Relaxed structures: BeCu2SiS4

The Be and Cu atoms of BeCu2SiS4 were arranged in different patterns on the sites that they share. All patterns used one cell of 16 atoms with 6 of these sites, and the atoms and the lattice relaxed.

BeCu2SiS4 (I-42m), relaxed in HSE06 (our DFT code):
{"group": "I-42m", "cell": {"a": 4.998, "c": 10.764}, "sites": [["Be", "2b", 0, 0, 0.5], ["Cu", "4d", 0, 0.5, 0.25], ["S", "8i", 0.2495, 0.2495, 0.3865], ["Si", "2a", 0, 0, 0]]}

BeCu2SiS4 (I-42m), relaxed in LDA (our DFT code):
{"group": "I-42m", "cell": {"a": 4.95, "c": 10.338}, "sites": [["Be", "2a", 0, 0, 0], ["Cu", "4d", 0, 0.5, 0.25], ["S", "8i", 0.2468, 0.2468, 0.8821], ["Si", "2b", 0, 0, 0.5]]}

BeCu2SiS4 (I-42m), relaxed in r2SCAN+D3(BJ) (our DFT code):
{"group": "I-42m", "cell": {"a": 4.978, "c": 10.539}, "sites": [["Be", "2a", 0, 0, 0], ["Cu", "4d", 0, 0.5, 0.25], ["S", "8i", 0.2487, 0.2487, 0.884], ["Si", "2b", 0, 0, 0.5]]}

BeCu2SiS4 (I-4), relaxed in HSE06 (our DFT code):
{"group": "I-4", "cell": {"a": 5.211, "c": 9.889}, "sites": [["Be", "2c", 0, 0.5, 0.25], ["Cu", "2a", 0, 0, 0], ["Cu", "2d", 0, 0.5, 0.75], ["S", "8g", 0.2188, 0.7485, 0.3732], ["Si", "2b", 0, 0, 0.5]]}

BeCu2SiS4 (I-4), relaxed in PBEsol (VASP):
{"group": "I-4", "cell": {"a": 5.125, "c": 9.898}, "sites": [["Be", "2d", 0, 0.5, 0.75], ["Cu", "2b", 0, 0, 0.5], ["Cu", "2c", 0, 0.5, 0.25], ["S", "8g", 0.2269, 0.7464, 0.8725], ["Si", "2a", 0, 0, 0]]}

BeCu2SiS4 (I-4), relaxed in r2SCAN (our DFT code):
{"group": "I-4", "cell": {"a": 5.167, "c": 9.923}, "sites": [["Be", "2d", 0, 0.5, 0.75], ["Cu", "2b", 0, 0, 0.5], ["Cu", "2c", 0, 0.5, 0.25], ["S", "8g", 0.224, 0.7481, 0.8732], ["Si", "2a", 0, 0, 0]]}

BeCu2SiS4 (I-4), relaxed in LDA (our DFT code):
{"group": "I-4", "cell": {"a": 5.067, "c": 9.832}, "sites": [["Be", "2d", 0, 0.5, 0.75], ["Cu", "2b", 0, 0, 0.5], ["Cu", "2c", 0, 0.5, 0.25], ["S", "8g", 0.229, 0.7455, 0.8721], ["Si", "2a", 0, 0, 0]]}

BeCu2SiS4 (I-4), relaxed in r2SCAN+D3(BJ) (our DFT code):
{"group": "I-4", "cell": {"a": 5.138, "c": 9.868}, "sites": [["Be", "2c", 0, 0.5, 0.25], ["Cu", "2a", 0, 0, 0], ["Cu", "2d", 0, 0.5, 0.75], ["S", "8g", 0.2245, 0.7475, 0.373], ["Si", "2b", 0, 0, 0.5]]}

BeCu2SiS4 (Aem2), relaxed in PBEsol (VASP):
{"group": "Aem2", "cell": {"a": 7.227, "b": 7.211, "c": 10.018}, "sites": [["Be", "4b", 0.5, 0, 0.0053], ["Cu", "4a", 0, 0, 0.499], ["Cu", "4c", 0.2568, 0.25, 0.7496], ["S", "4c", 0.0106, 0.25, 0.3654], ["S", "4c", 0.491, 0.25, 0.387], ["S", "8d", 0.2622, 0.009, 0.1222], ["Si", "4c", 0.2533, 0.25, 0.2494]]}

BeCu2SiS4 (Aem2), relaxed in r2SCAN (our DFT code):
{"group": "Aem2", "cell": {"a": 7.288, "b": 7.264, "c": 10.051}, "sites": [["Be", "4b", 0.5, 0, 0.0057], ["Cu", "4a", 0, 0, 0.4993], ["Cu", "4c", 0.2541, 0.25, 0.7494], ["S", "4c", 0.0144, 0.25, 0.3645], ["S", "4c", 0.4901, 0.25, 0.3862], ["S", "8d", 0.2632, 0.0112, 0.1228], ["Si", "4c", 0.2544, 0.25, 0.2494]]}

BeCu2SiS4 (Aem2), relaxed in LDA (our DFT code):
{"group": "Aem2", "cell": {"a": 7.145, "b": 7.136, "c": 9.939}, "sites": [["Be", "4b", 0.5, 0, 0.005], ["Cu", "4a", 0, 0, 0.4991], ["Cu", "4c", 0.2576, 0.25, 0.7497], ["S", "4c", 0.0085, 0.25, 0.3663], ["S", "4c", 0.4919, 0.25, 0.387], ["S", "8d", 0.2615, 0.0076, 0.1218], ["Si", "4c", 0.2524, 0.25, 0.2493]]}

BeCu2SiS4 (Aem2), relaxed in r2SCAN+D3(BJ) (our DFT code):
{"group": "Aem2", "cell": {"a": 7.247, "b": 7.219, "c": 9.998}, "sites": [["Be", "4b", 0.5, 0, 0.0053], ["Cu", "4a", 0, 0, 0.4998], ["Cu", "4c", 0.2546, 0.25, 0.7495], ["S", "4c", 0.0137, 0.25, 0.3647], ["S", "4c", 0.4904, 0.25, 0.3863], ["S", "8d", 0.2633, 0.0107, 0.1225], ["Si", "4c", 0.2543, 0.25, 0.2494]]}

BeCu2SiS4 (Ama2), relaxed in PBEsol (VASP):
{"group": "Ama2", "cell": {"a": 7.249, "b": 7.244, "c": 9.98}, "sites": [["Be", "4a", 0, 0, 0.9979], ["Cu", "4a", 0, 0, 0.4972], ["Cu", "4b", 0.25, 0.2567, 0.7516], ["S", "4b", 0.25, 0.0161, 0.1218], ["S", "4b", 0.25, 0.4989, 0.1251], ["S", "8c", 0.0101, 0.2604, 0.3781], ["Si", "4b", 0.25, 0.2686, 0.2502]]}

BeCu2SiS4 (Ama2), relaxed in r2SCAN (our DFT code):
{"group": "Ama2", "cell": {"a": 7.302, "b": 7.298, "c": 10.014}, "sites": [["Be", "4a", 0, 0, 0.997], ["Cu", "4a", 0, 0, 0.4973], ["Cu", "4b", 0.25, 0.2567, 0.7517], ["S", "4b", 0.25, 0.0181, 0.1222], ["S", "4b", 0.25, 0.4965, 0.1262], ["S", "8c", 0.0123, 0.2607, 0.3777], ["Si", "4b", 0.25, 0.2683, 0.2502]]}

BeCu2SiS4 (Ama2), relaxed in LDA (our DFT code):
{"group": "Ama2", "cell": {"a": 7.17, "b": 7.163, "c": 9.909}, "sites": [["Be", "4a", 0, 0, 0.998], ["Cu", "4a", 0, 0, 0.4974], ["Cu", "4b", 0.25, 0.256, 0.7515], ["S", "4b", 0.25, 0.014, 0.1216], ["S", "4b", 0.25, 0.4996, 0.1246], ["S", "8c", 0.0086, 0.2598, 0.3783], ["Si", "4b", 0.25, 0.2679, 0.2502]]}

BeCu2SiS4 (Ama2), relaxed in r2SCAN+D3(BJ) (our DFT code):
{"group": "Ama2", "cell": {"a": 7.258, "b": 7.26, "c": 9.959}, "sites": [["Be", "4a", 0, 0, 0.9975], ["Cu", "4a", 0, 0, 0.4968], ["Cu", "4b", 0.25, 0.2575, 0.7518], ["S", "4b", 0.25, 0.0179, 0.1221], ["S", "4b", 0.25, 0.4974, 0.1259], ["S", "8c", 0.0119, 0.261, 0.3779], ["Si", "4b", 0.25, 0.2685, 0.2502]]}
